Relaxed structures: P63/mmc Zr2InN(10-10) on P4/nmm Ba2OTe(001)

3 cells of Zr2InN(10-10) on 6 of Ba2OTe(001), with [1-210] along [100]; the film is strained by +2.3% and +1.7% in the plane and −1.1% along its normal. The learned potential PET-MAD placed the film on the substrate, for up to three pairs of terminations. DFT then relaxed up to 6 Å on each side of the interface, with the rest of the substrate held and the rest of the film rigid, and the same atoms of each slab alone.

The interface (48 Ba, 30 In, 30 N, 24 O, 24 Te and 60 Zr atoms), relaxed in r2SCAN+rVV10:
216
Lattice="10.0835 0 0 0 15.1252 0 0 0 48" pbc="T T F"
Ba 0.003 2.524 7.422
Ba 5.045 2.524 7.422
Ba 0.003 7.565 7.422
Ba 5.045 7.565 7.422
Ba 0.003 12.607 7.422
Ba 5.045 12.607 7.422
Te 2.523 0.003 7.743
Te 7.565 0.003 7.743
Te 2.523 5.045 7.743
Te 7.565 5.045 7.743
Te 2.523 10.087 7.743
Te 7.565 10.087 7.743
O 0.005 2.526 9.802
O 5.047 2.526 9.802
O 0.005 7.567 9.802
O 5.047 7.567 9.802
O 0.005 12.609 9.802
O 5.047 12.609 9.802
Ba 5.036 0 10.708
Ba 10.078 0 10.708
Ba 2.514 2.521 10.703
Ba 7.556 2.521 10.703
Ba 5.036 5.042 10.708
Ba 10.078 5.042 10.708
Ba 2.514 7.563 10.703
Ba 7.556 7.563 10.703
Ba 5.036 10.083 10.708
Ba 10.078 10.083 10.708
Ba 2.514 12.605 10.703
Ba 7.556 12.605 10.703
O 2.521 0 11.584
O 7.563 0 11.584
O 2.521 5.042 11.584
O 7.563 5.042 11.584
O 2.521 10.084 11.584
O 7.563 10.084 11.584
Te 0 2.521 13.669
Te 5.042 2.521 13.669
Te 0 7.563 13.669
Te 5.042 7.563 13.669
Te 0 12.604 13.669
Te 5.042 12.604 13.669
Ba 2.521 0 14.023
Ba 7.563 0 14.023
Ba 2.521 5.042 14.023
Ba 7.563 5.042 14.023
Ba 2.521 10.084 14.023
Ba 7.563 10.084 14.023
Ba 0 2.521 17.337
Ba 5.042 2.521 17.337
Ba 0 7.563 17.337
Ba 5.042 7.563 17.337
Ba 0 12.604 17.337
Ba 5.042 12.604 17.337
Te 2.521 0 17.691
Te 7.563 0 17.691
Te 2.521 5.042 17.691
Te 7.563 5.042 17.691
Te 2.521 10.084 17.691
Te 7.563 10.084 17.691
O 0 2.521 19.776
O 5.042 2.521 19.776
O 0 7.563 19.776
O 5.042 7.563 19.776
O 0 12.604 19.776
O 5.042 12.604 19.776
Ba 5.046 5.039 20.439
Ba 2.506 2.446 20.629
Ba 7.582 2.446 20.63
Ba 0.004 5.039 20.57
Ba 2.506 7.624 20.63
Ba 7.581 7.623 20.634
Ba 0.004 10.119 20.723
Ba 2.527 12.596 20.694
Ba 7.561 12.598 20.692
Ba 0.005 15.081 20.723
Ba 5.046 10.127 20.76
Ba 5.046 15.074 20.761
O 2.572 5.035 21.328
O 7.522 5.028 21.329
O 2.534 10.08 21.636
O 7.561 10.088 21.631
O 2.535 15.102 21.63
O 7.563 15.106 21.634
Te 0.009 12.592 23.548
Te 0.037 2.427 23.585
Te 10.06 7.629 23.587
Te 5.049 12.592 23.592
Ba 2.618 5.035 23.733
Ba 7.485 5.017 23.735
Te 5.028 2.312 24.027
Te 5.082 7.742 24.025
Ba 2.47 10.187 24.087
Ba 7.632 10.201 24.083
Ba 2.467 14.985 24.082
Ba 7.631 14.992 24.083
In 5.062 5.016 26.584
Zr 0.019 2.466 26.668
In 1.657 5.016 26.677
In 8.468 5.014 26.676
Zr 0.021 7.566 26.667
Zr 3.419 2.461 26.822
Zr 6.701 2.462 26.824
Zr 3.422 7.569 26.823
Zr 6.704 7.571 26.82
N 1.722 1.209 27.487
N 8.4 1.209 27.49
N 1.724 8.822 27.49
N 8.402 8.82 27.488
N 5.059 1.159 27.573
N 5.066 8.87 27.575
Zr 0.019 0.044 28.46
Zr 3.377 0.018 28.532
Zr 6.742 0.02 28.53
Zr 0.021 9.984 28.462
Zr 3.382 10.008 28.531
Zr 6.747 10.01 28.534
In 3.398 5.014 29.031
In 6.727 5.014 29.03
In 0.02 5.014 29.074
In 1.684 12.576 29.243
In 8.44 12.577 29.243
In 5.062 12.576 29.307
Zr 1.69 2.497 29.481
Zr 5.06 2.498 29.496
Zr 8.431 2.497 29.481
Zr 1.694 7.531 29.481
Zr 5.064 7.53 29.496
Zr 8.435 7.531 29.481
N 0.018 1.167 30.369
N 3.375 1.178 30.396
N 6.745 1.178 30.396
N 6.749 8.849 30.397
N 0.023 8.86 30.37
N 3.38 8.85 30.397
Zr 1.696 10.072 31.337
Zr 8.434 10.072 31.337
Zr 1.69 15.08 31.334
Zr 8.429 15.08 31.335
Zr 5.065 10.078 31.354
Zr 5.06 15.073 31.353
In 5.062 5.013 31.549
In 1.709 5.013 31.552
In 8.415 5.013 31.552
In 0.02 12.576 32.228
In 3.381 12.576 32.228
In 6.742 12.576 32.228
Zr 0.014 2.49 32.255
Zr 3.375 2.49 32.255
Zr 6.736 2.49 32.255
Zr 0.028 7.536 32.255
Zr 3.389 7.536 32.255
Zr 6.75 7.536 32.255
N 1.698 1.232 33.193
N 5.059 1.232 33.193
N 8.42 1.232 33.193
N 1.705 8.796 33.197
N 5.066 8.796 33.197
N 8.427 8.796 33.197
Zr 0.022 10.055 34.137
Zr 3.383 10.055 34.137
Zr 6.744 10.055 34.137
Zr 0.02 15.097 34.134
Zr 3.381 15.097 34.134
Zr 6.742 15.097 34.134
In 0.019 5.013 34.162
In 3.38 5.013 34.162
In 6.741 5.013 34.162
In 1.692 12.576 34.983
In 5.054 12.576 34.983
In 8.415 12.576 34.983
Zr 1.697 2.509 35.059
Zr 5.058 2.509 35.059
Zr 8.419 2.509 35.059
Zr 1.707 7.515 35.062
Zr 5.068 7.515 35.062
Zr 8.429 7.515 35.062
N 0.02 1.266 35.993
N 3.381 1.266 35.993
N 6.742 1.266 35.993
N 0.023 8.767 35.995
N 3.384 8.767 35.995
N 6.745 8.767 35.995
Zr 1.699 10.082 36.878
Zr 5.06 10.082 36.878
Zr 8.421 10.082 36.878
Zr 1.702 15.069 36.874
Zr 5.063 15.069 36.874
Zr 8.424 15.069 36.874
In 1.699 5.012 37.184
In 5.06 5.012 37.184
In 8.422 5.012 37.184
In 0.018 12.576 37.785
In 3.379 12.576 37.785
In 6.74 12.576 37.785
Zr 0.017 2.396 37.885
Zr 3.378 2.396 37.885
Zr 6.739 2.396 37.885
Zr 0.022 7.628 37.884
Zr 3.383 7.628 37.884
Zr 6.744 7.628 37.884
N 1.703 1.189 38.859
N 5.065 1.189 38.859
N 8.426 1.189 38.859
N 1.704 8.835 38.858
N 5.065 8.835 38.858
N 8.426 8.835 38.858
Zr 0.022 10.09 39.567
Zr 3.384 10.09 39.567
Zr 6.745 10.09 39.567
Zr 0.028 15.059 39.564
Zr 3.389 15.059 39.564
Zr 6.75 15.059 39.564
In 1.704 12.575 40.6
In 5.066 12.575 40.6
In 8.427 12.575 40.6

The strained slab of P63/mmc Zr2InN(10-10) alone (30 In, 30 N and 60 Zr atoms), relaxed in r2SCAN+rVV10:
120
Lattice="10.0835 0 0 0 15.1252 0 0 0 28" pbc="T T F"
In 1.705 5.01 6.672
In 5.066 5.01 6.672
In 8.427 5.01 6.672
Zr 0.023 2.537 7.628
Zr 3.384 2.537 7.628
Zr 6.745 2.537 7.628
Zr 0.026 7.483 7.628
Zr 3.387 7.483 7.628
Zr 6.748 7.483 7.628
N 1.703 1.247 8.334
N 5.064 1.247 8.334
N 8.425 1.247 8.334
N 1.706 8.773 8.335
N 5.067 8.773 8.335
N 8.428 8.773 8.335
Zr 0.022 0.07 9.319
Zr 3.383 0.07 9.319
Zr 6.744 0.07 9.319
Zr 0.026 9.95 9.319
Zr 3.387 9.95 9.319
Zr 6.748 9.95 9.319
In 0.024 5.01 9.446
In 3.385 5.01 9.446
In 6.746 5.01 9.446
In 1.704 12.572 10.1
In 5.066 12.572 10.1
In 8.427 12.572 10.1
Zr 1.702 2.524 10.305
Zr 5.063 2.524 10.305
Zr 8.424 2.524 10.305
Zr 1.707 7.497 10.306
Zr 5.068 7.497 10.306
Zr 8.429 7.497 10.306
N 0.021 1.205 11.208
N 3.382 1.205 11.208
N 6.744 1.205 11.208
N 0.027 8.816 11.208
N 3.388 8.816 11.208
N 6.749 8.816 11.208
Zr 1.707 10.059 12.147
Zr 5.069 10.059 12.147
Zr 8.43 10.059 12.147
Zr 1.702 15.086 12.146
Zr 5.063 15.086 12.146
Zr 8.424 15.086 12.146
In 1.704 5.01 12.192
In 5.065 5.01 12.192
In 8.427 5.01 12.192
In 0.023 12.572 13.038
In 3.384 12.572 13.038
In 6.746 12.572 13.038
Zr 0.017 2.487 13.064
Zr 3.378 2.487 13.064
Zr 6.739 2.487 13.064
Zr 0.031 7.533 13.064
Zr 3.392 7.533 13.064
Zr 6.753 7.533 13.064
N 1.701 1.229 14.003
N 5.062 1.229 14.003
N 8.423 1.229 14.003
N 1.708 8.793 14.006
N 5.069 8.793 14.006
N 8.431 8.793 14.006
Zr 0.025 10.052 14.946
Zr 3.386 10.052 14.946
Zr 6.748 10.052 14.946
Zr 0.023 15.093 14.943
Zr 3.384 15.093 14.943
Zr 6.745 15.093 14.943
In 0.022 5.01 14.971
In 3.383 5.01 14.971
In 6.744 5.01 14.971
In 1.696 12.573 15.792
In 5.057 12.573 15.792
In 8.418 12.573 15.792
Zr 1.7 2.506 15.869
Zr 5.062 2.506 15.869
Zr 8.423 2.506 15.869
Zr 1.71 7.512 15.871
Zr 5.071 7.512 15.871
Zr 8.432 7.512 15.871
N 0.023 1.263 16.802
N 3.385 1.263 16.802
N 6.746 1.263 16.802
N 0.026 8.763 16.804
N 3.388 8.763 16.804
N 6.749 8.763 16.804
Zr 1.702 10.079 17.688
Zr 5.063 10.079 17.688
Zr 8.425 10.079 17.688
Zr 1.705 15.066 17.684
Zr 5.066 15.066 17.684
Zr 8.427 15.066 17.684
In 1.703 5.008 17.993
In 5.064 5.008 17.993
In 8.425 5.008 17.993
In 0.021 12.573 18.595
In 3.382 12.573 18.595
In 6.743 12.573 18.595
Zr 0.02 2.392 18.695
Zr 3.381 2.392 18.695
Zr 6.742 2.392 18.695
Zr 0.025 7.624 18.694
Zr 3.386 7.624 18.694
Zr 6.748 7.624 18.694
N 1.707 1.186 19.669
N 5.068 1.186 19.669
N 8.429 1.186 19.669
N 1.707 8.832 19.667
N 5.069 8.832 19.667
N 8.43 8.832 19.667
Zr 0.026 10.086 20.376
Zr 3.387 10.086 20.376
Zr 6.748 10.086 20.376
Zr 0.031 15.055 20.373
Zr 3.393 15.055 20.373
Zr 6.754 15.055 20.373
In 1.708 12.572 21.409
In 5.069 12.572 21.409
In 8.43 12.572 21.409
